Relaxed structures: CaSn on amorphous SiO2

The learned potential PET-MAD made the oxide and the electrode by melting and quenching. DFT then relaxed the atoms toward forces of 0.1 eV/Å.

A periodic stack of oxide and electrode (Ca17O68Si34Sn17), relaxed in r2SCAN:
136
Lattice="10.5 0 0 0 10.5 0 0 0 23.7595" pbc="T T T"
Si 5.422 1.571 0.028
Si 2.174 7.666 0.236
O 6.332 8.236 0.227
O 4.077 2.385 0.287
O 1.771 6.098 0.306
O 8.432 3.604 0.51
Si 4.904 8.975 0.523
O 8.777 9.323 0.474
Si 2.774 2.994 0.972
Si 7.673 8.35 1.131
O 6.541 1.836 1.164
O 8.376 6.889 1.401
O 1.773 8.512 1.548
Si 7.907 2.548 1.658
O 1.976 1.842 1.779
O 9.033 1.416 1.999
O 3.225 4.126 2.042
O 4.65 9.079 2.121
O 7.194 8.834 2.603
Si 8.602 6.48 2.933
O 0.021 9.768 2.926
Si 1.54 9.134 3.036
O 7.513 3.273 3.081
Si 9.729 0.65 3.268
Si 5.747 9.251 3.287
Si 1.908 1.523 3.366
O 9.576 5.192 3.365
O 2.403 10.466 3.504
Si 3.511 4.012 3.632
O 6.04 0.296 3.711
O 7.206 6.285 3.764
O 0.377 1.626 3.896
O 5.05 3.603 3.879
O 9.534 7.481 3.884
O 1.95 7.929 4.054
O 2.696 2.692 4.177
O 3.174 5.454 4.272
O 8.639 0.421 4.421
Si 6.538 3.334 4.372
O 5.264 8.476 4.595
Si 9.978 6.112 4.702
Si 7.111 0.483 4.925
Si 2.363 6.667 5.029
O 6.814 2.043 5.367
O 0.891 5.974 5.387
Si 7.293 6.027 5.387
O 6.829 4.462 5.53
O 8.86 5.941 5.87
O 6.894 9.864 6.048
Si 5.697 8.648 6.25
O 6.429 7.031 6.271
O 2.913 7.008 6.463
Ca 7.542 3.117 7.502
Ca 0.832 1.692 7.856
Ca 4.556 6.387 7.866
Ca 1.059 6.667 8.057
Sn 2.384 4.043 9.207
Sn 5.164 2.995 9.43
Sn 8.841 1.239 9.632
Ca 6.117 10.056 9.624
Sn 3.126 0.606 9.705
Sn 9.578 4.331 9.699
Sn 6.904 5.423 9.729
Sn 8.726 7.901 9.74
Sn 0.635 9.488 9.857
Sn 3.223 8.008 10.242
Ca 0.919 2.301 11.471
Ca 3.979 5.231 11.49
Ca 0.224 6.435 11.975
Ca 7.343 3.088 12.057
Sn 4.197 2.067 12.182
Ca 6.672 7.407 12.294
Ca 9.106 10.056 12.296
Ca 2.869 9.75 12.857
Sn 6.03 0.032 13.196
Sn 9.748 3.662 14.139
Sn 2.814 6.755 14.136
Sn 5.346 5.186 14.238
Sn 0.57 1.081 14.448
Sn 8.936 7.85 14.654
Ca 2.634 3.487 14.945
Ca 8.173 0.881 15.41
Sn 0.375 5.887 15.611
Ca 5.503 7.98 15.718
Ca 1.046 9.07 16.19
Ca 7.631 5.504 16.388
O 6.118 6.84 17.697
O 2.747 10.341 17.664
O 7.723 0.722 17.826
O 4.617 4.759 17.801
O 3.154 2.505 17.87
Si 4.13 9.305 17.909
O 9.995 9.694 18.093
O 5.32 0.016 18.225
O 5.747 2.6 18.321
Si 2.691 1.146 18.63
Si 4.342 3.387 18.568
Si 6.331 1.16 18.675
Si 5.329 5.928 18.721
Si 8.518 10.127 18.759
O 1.14 1.243 19.104
O 7.463 9.062 19.342
Si 0.249 10.449 19.4
O 3.782 8.908 19.515
O 6.434 5.21 19.792
O 4.062 6.266 19.753
O 9.308 0.406 19.99
O 3.644 0.96 19.954
O 3.862 3.699 20.093
O 6.942 1.321 20.177
O 0.964 9.313 20.278
Si 4 10.008 20.666
Si 3.724 5.128 20.886
Si 6.867 8.82 20.867
O 6.368 7.342 21.138
O 5.555 9.778 21.17
Si 6.397 5.746 21.351
Si 7.396 1.862 21.638
O 8.412 3.127 21.61
O 2.265 5.234 21.607
O 8.215 8.995 21.753
Si 1.333 9.457 21.857
O 2.871 9.997 21.868
O 4.958 5.253 21.966
O 5.99 2.154 22.387
O 7.619 5.386 22.361
O 0.074 10.283 22.501
O 8.155 0.853 22.651
O 10.239 4.846 22.682
O 1.331 8.083 22.672
Si 8.714 4.243 22.771
Si 8.987 9.99 22.768
Si 1.357 4.97 22.951
O 1.801 3.56 23.591
O 3.74 8.019 23.695
O 5.032 10.496 23.745

A periodic stack of oxide and electrode (Ca17O68Si34Sn17), relaxed in r2SCAN:
136
Lattice="10.5 0 0 0 10.5 0 0 0 24.9624" pbc="T T T"
O 3.864 0.618 0.112
O 1.698 6.619 0.119
O 2.944 4.293 0.566
O 5.558 9.198 0.925
O 10.396 8.298 1.209
Si 6.975 8.477 1.173
Si 4.516 10.344 1.353
Si 0.859 7.027 1.466
O 8.142 9.55 1.465
O 10.492 5.679 1.774
O 1.953 2.06 1.892
O 10.328 0.354 1.995
Si 2.773 3.487 1.987
O 3.28 9.576 2.045
Si 9.615 9.405 2.126
O 5.348 0.92 2.206
O 6.846 7.466 2.449
O 10.195 3.036 2.622
O 4.225 3.241 2.609
Si 0.56 1.632 2.669
O 1.819 7.485 2.705
Si 0.282 4.537 2.898
O 1.899 4.412 2.986
Si 3.098 8.384 3.13
O 4.356 7.362 3.155
Si 5.019 2.024 3.334
O 9.473 8.837 3.637
Si 5.83 7.769 3.706
O 6.393 2.681 3.881
O 0.822 1.155 4.192
O 10.213 5.146 4.239
O 5.883 9.314 4.209
O 4.049 1.294 4.412
O 3.035 9.174 4.544
O 7.699 4.878 5.067
Si 7.121 3.288 5.197
O 6.119 7.215 5.222
Si 9.274 8.71 5.256
Si 3.632 10.494 5.318
Si 9.212 5.454 5.435
O 8.443 2.41 5.525
Si 0.782 0.608 5.728
O 9.312 7.083 5.666
O 7.87 9.299 5.795
Si 6.221 8.96 5.912
O 10.464 9.674 5.871
O 2.334 0.445 6.201
O 4.936 10.228 6.285
O 6.103 3.338 6.413
O 9.722 4.435 6.645
O 0.125 1.755 6.66
Si 9.33 2.73 6.888
Ca 5.978 5.584 6.851
Ca 5.289 1.758 7.8
Sn 3.175 4.545 7.859
Sn 2.899 7.378 8.595
Sn 6.043 8.432 8.647
Ca 0.22 4.997 8.674
Sn 8.24 2.758 9.317
Sn 7.918 6.471 9.534
Ca 9.894 8.96 9.608
Sn 7.119 0.187 10.222
Sn 3.218 2.575 10.15
Ca 5.019 5.438 10.447
Sn 0.447 1.868 10.488
Ca 3.18 9.865 10.812
Sn 1.744 6.32 11.076
Ca 9.024 4.69 11.804
Ca 7.47 8.025 12.511
Ca 5.484 1.945 12.599
Ca 9.412 0.58 12.744
Sn 0.313 8.253 12.698
Ca 1.968 3.403 13.068
Sn 6.136 5.13 13.321
Ca 3.249 6.72 13.729
Sn 4.854 9.418 13.876
Sn 2.062 10.473 14.171
Sn 10.159 5.923 14.54
Sn 7.395 10.454 15.08
Ca 7.815 3.421 15.269
Sn 4.452 3.961 15.363
Ca 10.233 8.852 15.851
Ca 6.018 7.067 16.061
Sn 3.135 8.647 16.343
Ca 4.694 0.944 16.408
Ca 1.997 5.442 16.583
O 0.458 3.766 17.671
O 6.223 6.234 18.574
O 5.075 1.469 18.735
O 2.602 2.682 18.681
O 8.663 4.787 18.736
O 0.467 1.096 18.823
Si 0.997 2.622 18.813
O 0.18 8.841 18.815
Si 10.263 4.662 18.908
O 0.404 6.148 19.183
Si 4.081 2.702 19.31
O 4.746 4.144 19.308
Si 7.685 5.95 19.327
O 8.569 7.287 19.445
Si 10.17 7.534 19.673
Si 0.375 10.233 19.713
Si 5.439 5.469 19.879
O 0.326 3.567 19.995
Si 5.076 0.778 20.27
O 4.345 9.842 20.328
O 6.904 5.317 20.63
O 1.714 10.067 20.604
O 9.518 10.221 20.633
O 4.069 2.001 20.788
O 4.375 6.178 20.822
O 6.46 0.81 21.091
O 10.353 7.897 21.261
Si 3.076 9.592 21.343
O 3.01 8.059 21.836
Si 9.414 9.122 21.87
O 0.216 2.044 22.192
O 8.006 8.385 22.179
Si 4.069 6.9 22.257
O 3.392 10.477 22.632
Si 6.61 0.922 22.732
O 5.476 7.539 22.759
O 8.098 1.499 23.069
O 9.877 10.062 23.127
Si 9.704 1.203 23.222
O 5.321 1.77 23.252
O 3.402 5.844 23.296
Si 6.774 8.378 23.26
O 6.41 9.953 23.37
O 2.621 2.274 23.492
Si 1.067 2.717 23.47
Si 3.814 1.195 23.599
O 1.165 4.339 23.64
Si 2.307 5.276 24.393
O 10.494 1.926 24.495
O 7.266 7.779 24.682

A periodic stack of oxide and electrode (Ca17O68Si34Sn17), relaxed in r2SCAN:
136
Lattice="10.5 0 0 0 10.5 0 0 0 25.8961" pbc="T T T"
Si 2.794 5.404 0.062
Si 1.411 9.663 0.101
O 0.465 2.202 0.162
O 0.89 8.2 0.439
Si 0.155 6.786 0.501
O 1.27 5.609 0.599
O 3.633 4.515 1.156
Si 3.632 2.879 1.275
O 6.136 8.3 1.298
O 1.359 0.089 1.428
Si 0.938 1.651 1.625
O 9.665 6.89 1.759
O 4.875 2.191 2.043
O 2.266 2.465 2.055
O 6.742 0.238 2.281
Si 6.611 9.124 2.612
O 10.247 1.789 2.718
Si 6.011 1.524 2.98
O 8.06 8.532 3.13
Si 9.229 7.378 3.229
O 6.927 2.787 3.46
O 5.365 8.963 3.676
O 8.598 6.06 3.914
O 0.069 7.716 4.133
Si 10.129 2.262 4.275
O 10.22 3.892 4.28
O 5.496 0.893 4.397
O 3.091 0.034 4.496
Si 4.649 10.033 4.695
O 4.426 5.157 4.755
O 3.383 2.674 4.912
O 0.927 1.606 4.981
O 8.687 1.916 5.031
Si 7.368 2.957 5.029
Si 9.298 5.046 4.954
Si 2.498 1.345 5.327
Si 4.44 3.703 5.545
O 8.025 4.314 5.622
O 2.257 6.629 5.561
Si 0.677 7.185 5.591
O 5.911 3.057 5.839
O 10.224 5.895 5.976
Si 3.676 5.963 5.997
O 4.684 9.43 6.193
O 0.515 8.311 6.697
O 4.657 6.925 6.848
O 2.659 1.106 6.89
O 3.708 4.47 6.889
Si 5.661 8.386 7.158
Ca 2.254 9.483 7.647
Ca 9.06 8.437 7.928
Ca 2.419 2.678 8.489
Ca 5.131 5.63 8.934
Sn 10.326 0.754 9.091
Sn 4.781 8.915 9.779
Sn 2.461 7.018 10.171
Sn 7.816 6.69 10.545
Sn 2.458 0.015 10.705
Sn 3.519 4.118 11.051
Sn 8.457 1.212 11.238
Ca 5.144 1.434 11.435
Ca 10.383 8.832 11.439
Ca 0.824 2.533 11.677
Sn 10.125 5.348 11.652
Sn 7.09 9.272 11.741
Ca 4.896 6.89 12.414
Ca 7.19 3.968 12.65
Sn 1.756 6.721 13.078
Ca 2.785 0.162 13.965
Ca 8.44 6.92 14.18
Sn 9.974 3.849 14.423
Ca 2.991 4.092 14.44
Sn 5.624 9.4 14.392
Ca 8.636 0.681 14.467
Sn 0.469 8.762 14.713
Sn 5.521 1.965 14.797
Sn 5.734 5.487 15.095
Ca 3.365 7.438 15.878
Sn 0.584 5.911 16.17
Sn 6.509 7.879 16.667
Ca 7.46 3.562 16.879
Ca 5.82 0.401 17.449
Ca 9.632 8.416 17.468
Si 9.328 1.042 18.647
O 6.516 2.365 18.643
O 10.053 2.597 18.835
O 10.498 10.338 19.166
O 0.297 7.75 19.502
O 0.766 4.945 19.669
O 5.768 0.248 19.916
O 8.332 1.06 20.017
Si 6.801 1.606 20.013
Si 10.479 3.534 20.069
Si 0.165 9.216 20.32
Si 0.804 6.417 20.365
O 2.286 6.845 20.901
O 4.079 8.849 20.945
O 9.208 4.062 20.992
O 0.9 2.648 21.095
O 9.278 9.123 21.102
Si 5.34 9.828 21.21
O 1.475 9.292 21.282
O 6.469 2.263 21.477
O 10.251 6.383 21.609
Si 2.715 8.259 21.606
O 6.646 8.95 21.617
Si 9.61 5.03 22.248
Si 8.143 9.132 22.223
O 4.908 0.387 22.374
Si 0.815 2.797 22.706
Si 5.627 1.801 22.786
O 8.192 0.019 23.036
O 0.341 4.316 23.037
O 4.639 2.996 23.227
O 8.382 5.381 23.24
O 2.934 8.026 23.196
O 8.478 7.96 23.253
O 10.218 1.86 23.415
O 2.195 2.37 23.392
O 6.43 1.492 24.162
Si 3.373 3.074 24.222
Si 8.438 6.688 24.216
Si 7.604 0.445 24.483
O 2.919 4.588 24.559
O 5.141 8.399 24.625
Si 3.555 8.174 24.69
Si 10.235 1.297 24.92
O 0.454 10.343 24.885
O 9.797 6.545 25.061
O 7.193 6.902 25.225
O 7.261 9.615 25.31
O 8.701 1.194 25.383
O 2.904 9.472 25.41
O 3.632 2.315 25.639
O 3.373 6.869 25.631
Si 6.417 8.282 25.602

A periodic stack of oxide and electrode (Ca17O68Si34Sn17), relaxed in r2SCAN:
136
Lattice="10.5 0 0 0 10.5 0 0 0 24.8513" pbc="T T T"
O 3.685 8.732 0.035
Si 7.572 4.088 0.205
O 6.258 5.014 0.284
O 0.238 2.838 0.527
Si 4.771 5.425 0.747
O 8.909 4.792 0.774
O 8.472 8.942 0.874
O 2.792 2.32 1
O 7.354 2.773 1.128
Si 10.276 4.154 1.345
O 0.925 5.289 1.266
O 4.748 6.864 1.483
Si 3.669 8.072 1.543
O 4.194 4.368 1.806
O 2.205 7.489 1.906
O 5.126 1.934 2.118
Si 3.788 2.847 2.149
Si 0.986 6.533 2.317
O 10.073 7.317 2.272
Si 9.246 8.717 2.277
Si 6.634 2.362 2.519
O 10.293 9.88 2.639
O 4.046 9.147 2.673
O 10.096 3.785 2.924
O 7.524 1.229 3.276
O 8.091 8.807 3.413
O 3.091 2.863 3.604
O 6.513 3.582 3.611
O 1.374 0.941 3.806
O 1.146 5.773 3.766
O 7.502 6.267 3.853
Si 0.233 4.512 4.228
Si 4.516 9.373 4.211
Si 0.291 10.268 4.154
Si 7.251 7.816 4.349
O 5.011 0.419 4.379
O 5.74 8.329 4.489
Si 2.087 2.117 4.635
Si 8.12 1.123 4.791
O 9.602 0.63 4.905
O 1 3.337 5.104
O 0.606 9.097 5.148
Si 6.736 3.478 5.218
O 9.541 5.061 5.197
O 8.162 2.656 5.418
Si 8.129 5.886 5.361
O 3.397 9.277 5.357
O 7.099 0.365 5.812
Si 5.548 0.915 5.829
O 7.998 7.469 5.812
O 2.755 1.45 5.93
O 5.595 2.547 5.884
O 6.997 4.868 5.97
Si 2.997 10.36 6.625
O 4.722 0.277 7.07
Ca 9.831 3.243 7.111
Ca 0.396 8.94 7.356
Sn 9.688 5.985 8.546
Ca 5.83 0.051 9.221
Sn 9.333 1.159 9.64
Sn 8.403 8.166 9.906
Sn 10.456 3.866 10.437
Ca 1.738 6.497 10.556
Sn 3.121 9.31 10.598
Ca 7.59 5.134 11.128
Sn 5.424 7.675 11.138
Sn 0.185 9.515 11.092
Sn 5.712 2.589 11.527
Ca 2.46 1.992 11.622
Sn 4.24 4.962 11.941
Ca 8.851 2.06 12.83
Ca 5.259 10.341 12.917
Sn 0.081 5.392 13.164
Ca 8.369 8.207 13.18
Ca 2.007 8.7 13.89
Sn 5.56 6.531 14.034
Sn 8.144 5.152 14.606
Sn 1.068 1.591 14.911
Ca 5.81 3.165 14.892
Ca 2.57 4.609 14.884
Sn 7.246 0.388 15.274
Sn 3.721 0.821 15.381
Sn 9.896 9.937 15.402
Ca 10.218 6.83 16.285
Ca 5.229 8.626 16.34
Ca 9.138 2.756 16.453
Sn 2.67 6.92 17.073
O 5.438 3.613 17.373
Ca 1.796 9.885 17.659
Si 4.295 2.404 18.282
O 2.591 3.111 18.479
O 7.637 3.115 18.703
O 10.238 3.119 18.815
Si 6.244 4.048 18.751
Si 1.264 2.55 19.245
O 1.102 0.947 19.301
O 6.753 5.549 19.257
O 0.363 9.144 19.392
O 9.071 0.95 19.628
Si 8.873 2.54 19.599
Ca 3.172 5.143 19.574
O 8.848 7.161 19.581
O 4.972 3.627 19.688
Si 10.336 0.073 20.264
Si 7.582 6.448 20.346
Si 9.948 8.126 20.319
O 1.452 3.176 20.738
O 8.651 3.014 21.108
O 6.729 7.645 21.067
O 9.327 9.398 21.1
O 0.278 7.178 21.361
O 8.126 5.525 21.556
O 0.477 0.685 21.688
O 2.456 5.091 21.924
Si 1.343 3.886 22.162
Si 8.751 4.184 22.203
O 5.025 9.385 22.415
O 10.339 4.379 22.492
Si 6.394 8.433 22.452
O 3.377 7.387 22.551
Si 0.451 7.593 22.936
O 1.215 9.017 23.004
Si 0.589 0.002 23.152
Si 2.77 6.056 23.21
O 7.51 9.283 23.196
O 1.966 3.172 23.446
O 7.905 3.749 23.502
Si 4.332 8.326 23.462
O 5.728 7.437 23.592
O 1.308 6.484 23.743
O 9.53 7.722 23.681
O 9.677 10.402 23.924
O 1.545 0.793 24.172
Si 8.778 9.09 24.152
O 3.738 5.439 24.324
Si 1.63 2.278 24.759

A periodic stack of oxide and electrode (Ca17O68Si34Sn17), relaxed in r2SCAN:
136
Lattice="10.5 0 0 0 10.5 0 0 0 25.0918" pbc="T T T"
Si 1.052 0.413 0.109
O 5.959 4.381 0.214
Si 1.078 5.975 0.436
O 1.722 1.82 0.658
Si 0.721 3.106 0.835
O 7.862 9.595 0.822
O 5.182 8.01 1.129
O 1.147 4.59 1.294
O 1.3 9.809 1.29
O 0.901 7.191 1.511
Si 5.911 5.073 1.66
O 7.186 6.156 1.779
O 10.133 2.695 1.986
O 4.477 5.752 2.036
Si 1.516 8.496 2.226
Si 4.483 7.352 2.429
Si 7.865 9.954 2.365
O 6.518 0.363 2.569
O 3.031 8.076 2.639
O 9.324 0.139 2.678
O 6.514 4.239 2.975
O 9.191 4.851 3.138
Si 7.687 5.402 3.152
Si 9.922 3.453 3.392
O 7.735 8.731 3.433
O 0.661 8.964 3.591
O 5.37 7.472 3.776
Si 0.003 10.468 3.776
Si 5.824 0.587 3.998
O 1.173 1.105 3.961
O 4.669 1.724 4.121
O 0.851 3.702 4.133
O 7.634 6.382 4.423
O 9.101 2.537 4.457
Si 6.8 7.836 4.484
O 5.25 9.789 4.778
O 7.034 1.114 4.944
Si 1.379 2.423 4.964
O 9.665 0.034 5.213
O 2.826 2.833 5.52
Si 4.154 1.938 5.659
Ca 9.462 8.103 5.697
Si 9.382 1.588 5.758
O 7.202 8.259 5.974
O 0.391 2.07 6.252
O 3.667 0.558 6.352
Si 6.746 1.366 6.514
Si 4.703 9.683 6.454
O 5.469 2.459 6.575
O 8.277 1.765 6.94
O 6.143 0.038 7.193
Ca 3.388 7.413 8.227
Ca 1.546 1.105 8.34
Sn 0.216 8.819 8.324
Ca 7.005 8.707 8.398
Sn 2.164 4.072 9.126
Ca 5.057 2.899 9.184
Ca 10.087 5.95 9.441
Sn 5.973 5.912 9.694
Sn 3.955 10.275 9.89
Sn 10.251 2.961 10.462
Sn 1.806 8.233 10.764
Sn 3.404 5.537 11.171
Sn 7.999 7.356 11.35
Sn 6.174 0.86 11.521
Ca 9.649 10.29 11.57
Ca 7.501 3.951 11.849
Ca 2.603 1.954 12.062
Ca 4.989 8.289 12.177
Ca 0.131 6.207 13.079
Sn 10.097 2.668 13.407
Sn 1.879 9.069 13.497
Sn 5.229 2.32 13.995
Sn 7.509 6.762 14.131
Ca 3.888 5.101 14.341
Ca 7.268 10.448 14.45
Sn 9.809 8.825 14.908
Sn 4 10.459 15.177
Sn 0.929 4.45 15.51
Ca 7.965 3.721 15.634
Sn 5.383 7.949 15.595
Ca 0.997 1.039 15.658
Ca 2.204 7.684 16.26
Ca 9.537 6.581 17.167
Si 10.346 2.952 17.537
O 7.902 4.817 17.578
O 1.325 2.246 18.12
O 1.307 6.782 18.059
O 9.772 3.658 18.985
Si 8.409 4.56 19.068
O 8.926 6.082 19.522
Si 1.991 6.689 19.495
O 2.595 0.393 19.649
Si 1.575 1.689 19.613
O 2.998 5.402 19.733
O 2.756 8.143 19.803
O 0.117 0.93 19.933
O 9.695 8.51 19.872
O 7.328 4.016 20.169
Si 9.793 6.997 20.543
Si 10.113 9.983 20.523
O 2.201 2.924 20.561
O 0.828 6.516 20.625
Si 2.478 9.55 20.562
O 4.757 3.592 20.806
Si 3.23 4.212 20.833
Si 6.313 3.349 21.244
O 8.688 10.339 21.194
O 0.985 9.516 21.273
O 6.76 1.764 21.431
O 3.424 9.762 21.867
O 9.216 6.749 22.029
Si 7.995 0.96 22.11
O 3.06 5.037 22.28
O 9.167 2.011 22.554
O 6.474 3.99 22.727
O 2.337 7.674 22.947
Si 3.115 6.276 23.334
Si 2.775 9.231 23.252
O 7.627 0.169 23.492
Si 9.124 6.694 23.636
O 4.627 6.717 23.779
O 1.664 10.257 23.859
O 8.965 8.264 24.038
O 6.434 8.475 23.98
Si 9.39 2.236 24.134
O 7.95 5.655 24.063
Si 7.133 4.256 24.167
Si 7.759 9.293 24.344
O 10.426 6.154 24.426
O 3.914 9.199 24.392
O 0.063 3.303 24.453
Si 5.038 8.061 24.607
O 8.028 2.969 24.664
O 9.992 0.852 24.847
O 2.475 5.876 24.758

A periodic stack of oxide and electrode (Ca17O68Si34Sn17), relaxed in r2SCAN:
136
Lattice="10.5 0 0 0 10.5 0 0 0 23.0442" pbc="T T T"
Si 6.52 5.367 0.416
O 8.879 3.13 0.479
Si 3.727 6.416 0.57
O 5.348 10.114 0.693
O 2.874 5.032 0.788
Si 4.03 0.566 0.938
O 7.89 10.328 0.859
O 5.246 6.137 0.973
Si 0.215 7.621 0.997
O 0.551 6.038 1.1
O 9.091 7.7 1.065
O 2.779 10.095 1.219
O 0.795 3.351 1.38
Si 1.483 4.826 1.607
O 7.663 5.429 1.558
O 3.206 7.505 1.616
Si 9.788 2.837 1.779
Si 8.297 6.788 2.146
O 9.624 1.259 2.226
O 4.091 1.652 2.16
O 0.94 8.505 2.163
Si 2.542 8.843 2.212
Si 8.175 0.468 2.33
O 7.134 1.659 2.691
O 7.077 7.585 2.827
O 9.226 3.787 2.96
O 1.682 4.903 3.216
O 9.436 6.552 3.261
O 5.519 3.56 3.402
Si 4.302 2.438 3.564
O 3.252 9.271 3.595
O 7.958 9.901 3.562
Si 6.617 2.461 3.996
Si 7.166 8.551 4.115
O 2.927 2.88 4.295
Si 1.722 3.982 4.549
O 5.309 1.579 4.638
Si 9.25 3.766 4.575
O 5.652 8.662 4.669
O 7.887 2.88 4.936
O 0.282 3.232 4.872
Si 9.473 6.714 4.864
Si 3.983 8.635 4.937
O 3.254 7.16 5.022
O 8.292 7.875 5.196
O 9.055 5.193 5.335
O 0.438 7.147 5.365
O 1.971 4.981 5.801
Si 1.994 6.711 6.049
O 3.669 9.469 6.254
Ca 4.227 1.01 6.963
Ca 9.242 9.355 7.255
Ca 1.674 4.59 8.19
Ca 2.942 8.505 8.332
Sn 0.878 1.029 8.507
Sn 4.98 3.718 8.558
Sn 6.411 9.744 8.829
Ca 6.885 6.519 8.944
Ca 8.024 2.11 8.976
Sn 10.08 7.096 9.245
Sn 3.894 5.791 10.249
Sn 9.638 4.444 10.345
Sn 4.909 1.251 10.379
Sn 2.028 10.131 10.948
Ca 2.098 2.943 11.011
Ca 9.206 9.754 10.962
Ca 6.426 4.187 11.438
Ca 5.229 8.521 11.727
Ca 1.299 6.551 11.865
Sn 8.388 6.76 11.885
Sn 7.183 1.28 12.311
Sn 0.483 1.073 13.24
Sn 3.943 4.787 13.301
Ca 3.926 1.107 13.503
Ca 9.279 4.025 13.686
Sn 1.456 9.021 13.923
Sn 6.167 3.157 14.507
Sn 1.759 3.377 14.465
Sn 9.601 7.217 14.532
Ca 8.06 10.102 14.949
Sn 4.13 8.786 15.084
Ca 6.317 6.478 15.254
Ca 2.042 6.28 15.707
O 7.377 0.887 16.712
Ca 5.151 0.682 16.813
O 9.495 2.109 17.492
Si 6.966 8.709 17.579
O 1.847 2.139 17.801
O 6.412 7.11 17.754
Si 7.964 1.709 17.927
O 4.502 2.63 18.092
O 7.094 3.07 18.231
O 1.501 6.053 18.238
Si 0.314 2.259 18.377
O 5.911 9.783 18.65
Si 3.065 2.427 18.842
O 5.394 5.035 18.842
Si 5.695 3.457 18.903
O 0.194 3.759 19.049
O 8.031 8.792 18.959
Si 6.272 6.361 19.182
Si 1.408 4.766 19.345
O 7.866 0.912 19.377
O 0.278 1.057 19.438
O 2.728 3.853 19.541
Si 1.625 7.099 19.561
O 3.128 7.619 19.581
O 7.707 5.837 19.743
Si 7.182 9.962 19.722
O 3.311 1.216 19.87
O 0.643 8.318 19.898
O 5.557 7.345 20.272
O 5.481 2.973 20.444
O 1.331 5.828 20.578
Si 4.133 7.893 20.819
Si 0.211 0.814 21.014
O 7.894 3.115 21.126
Si 8.394 6.076 21.192
O 9.057 7.516 21.224
O 3.981 9.482 21.16
Si 3.19 0.4 21.263
Si 10.269 8.534 21.268
O 6.888 9.791 21.348
O 9.716 10.068 21.315
O 1.616 0.236 21.542
O 10.372 2.267 21.646
O 9.497 4.941 21.631
Si 6.425 2.893 21.748
Si 9.234 3.373 21.967
O 3.684 7.012 22.104
O 7.161 6.146 22.216
O 3.746 1.258 22.529
O 6.444 1.513 22.507
O 0.657 8.2 22.587
Si 6.67 10.473 22.828
O 6.035 3.938 22.91

A periodic stack of oxide and electrode (Ca17O68Si34Sn17), relaxed in r2SCAN:
136
Lattice="10.5 0 0 0 10.5 0 0 0 25.2298" pbc="T T T"
O 5.55 4.862 0.327
O 2.11 7.084 0.378
Si 3.423 7.992 0.634
Si 5.254 3.319 0.711
O 9.39 3.44 0.781
O 6.725 2.645 0.891
Si 0.314 4.206 0.997
Si 5.987 6.272 0.983
O 4.628 7.102 1.243
O 7.972 9.28 1.177
O 1.57 3.257 1.35
Si 8.177 2.738 1.614
O 3.123 9.097 1.75
O 8.679 1.242 1.915
O 4.246 3.231 1.992
O 2.631 1.077 2.156
O 0.089 5.242 2.225
Si 2.736 2.677 2.306
O 6.886 5.96 2.309
Si 8.377 10.238 2.392
Si 2.856 10.17 2.897
O 7.93 3.581 2.983
O 9.713 9.6 2.994
Si 7.491 5.044 3.507
O 7.234 10.29 3.538
Si 10.445 5.784 3.728
O 2.432 3.07 3.83
O 0.359 7.339 3.761
O 1.633 9.674 3.818
O 4.071 10.352 3.947
Si 0.24 8.92 4.008
O 8.852 5.696 4.17
O 4.973 7.212 4.353
O 6.296 4.874 4.605
O 0.933 5.003 4.749
Si 2.242 4.076 5.076
Si 5.023 5.74 5.134
Si 7.114 10.35 5.146
O 3.638 4.941 5.18
Si 4.283 0.096 5.527
O 10.211 9.11 5.534
O 5.798 0.689 5.592
Si 5.468 7.965 5.739
O 6.891 8.773 5.653
O 8.429 0.487 5.819
O 4.391 9.084 6.25
O 3.109 0.809 6.326
O 0.471 1.03 6.43
O 2.01 3.189 6.39
O 5.479 6.527 6.55
Si 9.816 10.418 6.5
Si 1.862 1.69 7.106
Ca 9.409 7.458 7.19
O 9.438 9.674 7.867
Sn 1.643 6.749 8.329
Ca 3.501 9.362 8.453
Ca 7.267 3.904 8.887
Ca 7.524 10.148 9.148
Ca 3.561 4.358 9.374
Sn 5.173 1.584 9.602
Sn 2.103 1.573 9.698
Sn 8.049 6.928 9.906
Ca 0.173 9.39 9.936
Sn 9.262 1.971 10.236
Ca 0.022 5.013 10.728
Sn 2.756 7.067 10.905
Sn 5.628 6.263 11.368
Ca 4.617 9.715 11.934
Ca 6.58 3.065 12.303
Sn 8.288 0.337 12.449
Ca 0.902 1.663 12.56
Sn 1.248 8.661 12.836
Ca 8.608 7.586 12.977
Ca 3.178 5.053 13.418
Sn 3.899 1.887 13.615
Sn 10.29 4.675 14.039
Sn 5.658 7.389 14.207
Sn 8.834 2.258 14.794
Sn 2.792 9.993 14.917
Ca 6.372 0.066 15.01
Sn 10.069 10.175 15.043
Ca 7.435 5.166 15.704
Ca 1.085 7.139 15.728
Ca 1.581 2.54 16.035
Sn 5.016 3.065 15.999
Sn 4.202 5.929 16.35
O 10.223 6.801 17.707
O 1.352 9.044 18.218
O 1.136 1.659 18.255
O 0.282 4.239 18.608
Ca 4.835 1.462 18.804
Si 0.306 7.974 18.78
Si 1.903 0.067 18.944
Si 10.228 5.697 19.006
Si 0.438 2.724 19.278
O 9.554 8.746 19.454
O 9.409 2.293 19.572
O 8.74 5.681 19.683
O 0.718 6.733 19.827
O 3.873 2.664 20.149
O 0.81 0.017 20.266
O 6.837 2.127 20.261
Si 8.412 1.714 20.669
O 1.235 2.896 20.661
O 6.542 7.103 20.697
Si 9.969 9.729 20.685
O 8.668 0.164 20.924
O 3.708 7.398 20.926
Si 7.773 6.053 20.956
Si 2.77 3.245 21.097
O 2.841 4.863 21.127
O 6.982 4.696 21.342
Si 6.826 3.137 21.628
Si 5.22 7.4 21.604
Si 3.252 6.156 21.94
O 10.213 8.843 22.004
O 8.309 2.563 22.068
O 8.689 6.651 22.155
O 5.466 8.795 22.375
O 2.982 2.697 22.631
O 5.644 2.777 22.611
O 4.782 6.158 22.616
Si 9.402 7.859 22.988
O 2.125 6.413 23.057
O 4.35 0.503 23.187
Si 4.326 2.114 23.281
Si 4.892 9.574 23.675
O 8.326 8.759 23.782
O 10.416 7.3 24.099
Si 1.241 6.44 24.399
O 3.761 8.702 24.44
O 6.108 9.738 24.727
O 4.412 2.538 24.826
O 0.723 4.986 24.877
Si 7.335 8.732 25.043
O 6.889 7.18 25.225
